Relaxed structures from a DFT study of Ca on Zn's site at the intrinsic stacking fault on (111) in ZnSe (F-43m)

They can include metastable forms and reference structures, such as a clean host or a free molecule. Learned potentials proposed many of the starting structures, and made any amorphous part.

A guest at one site (CaSe96Zn95), relaxed in r2SCAN:
192
Lattice="12.0207 -6.9402 0 0 13.8803 0 0 0 26.1967" pbc="T T T"
Ca 0 0.001 0.007
Zn 8.013 0.001 0
Zn 4.007 6.941 0
Se 6.011 -3.47 2.444
Se 10.02 -3.467 2.443
Se 4.007 -0.003 2.443
Se 2 3.473 2.443
Se 6.009 3.47 2.444
Se 10.013 3.472 2.443
Se 0 6.942 2.444
Se 8.013 6.937 2.443
Se 2.007 10.412 2.443
Se 8.014 0.001 2.451
Se 4.007 6.941 2.451
Se 0 0.001 2.75
Zn 8.016 -4.627 3.26
Zn 2.044 -1.18 3.342
Zn 6.011 -1.158 3.266
Zn 10.018 -1.155 3.266
Zn 4.005 2.313 3.26
Zn 8.012 2.314 3.266
Zn 0 2.361 3.342
Zn 2.002 5.786 3.266
Zn 6.01 5.783 3.266
Zn 9.976 5.761 3.342
Zn 0 9.257 3.26
Zn 4.009 9.254 3.266
Se 8.017 -4.628 5.715
Se 6.015 -1.16 5.72
Se 10.019 -1.15 5.72
Se 4.004 2.312 5.715
Se 8.007 2.312 5.72
Se 2.002 5.791 5.72
Se 6.006 5.78 5.72
Se 0 9.258 5.715
Se 4.013 9.253 5.72
Se 2.031 -1.172 5.782
Se 0 2.346 5.782
Se 9.99 5.768 5.782
Zn 10.014 -5.781 6.549
Zn 8.02 -2.314 6.534
Zn 2.006 1.159 6.549
Zn 6.006 1.153 6.534
Zn 10.015 1.164 6.534
Zn 4.001 4.626 6.534
Zn 2.005 8.104 6.534
Zn 6.015 8.093 6.534
Zn 0 11.564 6.549
Zn 4.033 -2.328 6.569
Zn 7.988 4.612 6.569
Zn 0 4.658 6.569
Se 10.015 -5.782 9
Se 4.018 -2.319 9.012
Se 8.016 -2.313 8.987
Se 2.006 1.159 9
Se 6.009 1.155 8.987
Se 10.017 1.16 8.987
Se 0 4.64 9.012
Se 4.004 4.627 8.987
Se 8.003 4.621 9.012
Se 2.004 8.1 8.987
Se 6.012 8.096 8.987
Se 0 11.565 9
Zn 6.022 -3.476 9.819
Zn 10.017 -3.467 9.815
Zn 0 0.001 9.814
Zn 4.009 0 9.815
Zn 8.014 0.001 9.807
Zn 2.004 3.473 9.815
Zn 5.999 3.464 9.819
Zn 10.016 3.469 9.815
Zn 4.007 6.941 9.807
Zn 8.012 6.94 9.815
Zn 0 6.954 9.819
Zn 2.005 10.409 9.815
Se 6.015 -3.472 12.274
Se 10.016 -3.469 12.27
Se 0 0.001 12.27
Se 4.008 0.002 12.27
Se 8.014 0.001 12.265
Se 2.005 3.471 12.27
Se 6.006 3.468 12.274
Se 10.018 3.469 12.27
Se 0 6.946 12.274
Se 4.007 6.941 12.265
Se 8.013 6.942 12.27
Se 2.003 10.409 12.27
Zn 10.017 -5.783 13.091
Zn 4.008 -2.313 13.084
Zn 8.015 -2.31 13.094
Zn 2.003 1.157 13.091
Zn 6.012 1.155 13.094
Zn 10.014 1.157 13.094
Zn 0 4.628 13.084
Zn 4.005 4.63 13.094
Zn 8.013 4.627 13.084
Zn 2.006 8.097 13.094
Zn 6.009 8.095 13.094
Zn 0 11.568 13.091
Se 10.018 -5.783 15.547
Se 4.003 -2.311 15.539
Se 8.013 -2.311 15.549
Se 2.003 1.157 15.547
Se 6.012 1.157 15.549
Se 10.016 1.156 15.549
Se 0 4.623 15.539
Se 4.008 4.629 15.549
Se 8.017 4.629 15.539
Se 2.005 8.096 15.549
Se 6.008 8.097 15.549
Se 0 11.568 15.547
Zn 6.004 -3.466 16.354
Zn 10.018 -3.469 16.36
Zn 0 0 16.364
Zn 4.007 0 16.36
Zn 8.014 0.001 16.371
Zn 2.003 3.471 16.36
Zn 6.017 3.474 16.354
Zn 10.017 3.471 16.36
Zn 0 6.933 16.354
Zn 4.007 6.941 16.37
Zn 8.014 6.94 16.36
Zn 2.004 10.411 16.36
Se 5.993 -3.459 18.802
Se 10.016 -3.471 18.809
Se 0 0.001 18.815
Se 4.006 0.002 18.809
Se 8.014 0.001 18.822
Se 2.004 3.469 18.809
Se 6.028 3.481 18.802
Se 10.019 3.471 18.809
Se 0 6.921 18.802
Se 4.007 6.941 18.822
Se 8.015 6.943 18.809
Se 2.001 10.411 18.809
Zn 7.996 -4.616 19.596
Zn 2.004 -1.157 19.628
Zn 6.006 -1.151 19.633
Zn 10.015 -1.163 19.633
Zn 0 2.315 19.628
Zn 4.025 2.324 19.596
Zn 8.02 2.316 19.633
Zn 2.005 5.778 19.633
Zn 6.015 5.789 19.633
Zn 10.016 5.784 19.628
Zn 0 9.233 19.596
Zn 4 9.256 19.633
Se 7.973 -4.603 22.038
Se 4.047 2.338 22.038
Se 0 9.207 22.038
Se 1.999 -1.154 22.081
Se 10.015 -1.169 22.087
Se 6 -1.148 22.087
Se 0 2.31 22.081
Se 8.026 2.319 22.087
Se 2.005 5.771 22.087
Se 6.021 5.792 22.087
Se 10.021 5.786 22.081
Se 3.994 9.259 22.087
Zn 9.971 -5.756 22.836
Zn 2.05 1.185 22.836
Zn 0 11.513 22.836
Zn 4 -2.309 22.91
Zn 8.002 -2.307 22.9
Zn 10.018 1.144 22.901
Zn 6.021 1.165 22.9
Zn 0 4.62 22.909
Zn 4.019 4.633 22.901
Zn 8.02 4.631 22.909
Zn 2.002 8.084 22.9
Zn 6 8.105 22.9
Se 9.791 -5.652 25.262
Se 2.229 1.288 25.262
Se 0 11.307 25.262
Se 3.996 -2.306 25.366
Se 7.972 -2.281 25.356
Se 10.01 1.106 25.356
Se 6.058 1.178 25.356
Se 0 4.615 25.366
Se 8.024 4.634 25.366
Se 4.048 4.659 25.356
Se 2.01 8.046 25.356
Se 5.962 8.117 25.356
Zn 5.997 -3.462 26.186
Zn 9.972 -3.408 26.18
Zn 4.082 0.01 26.18
Zn 9.987 3.401 26.18
Zn 2.049 3.532 26.18
Zn 6.023 3.478 26.186
Zn 0 6.926 26.186
Zn 7.938 6.95 26.18
Zn 2.033 10.341 26.18
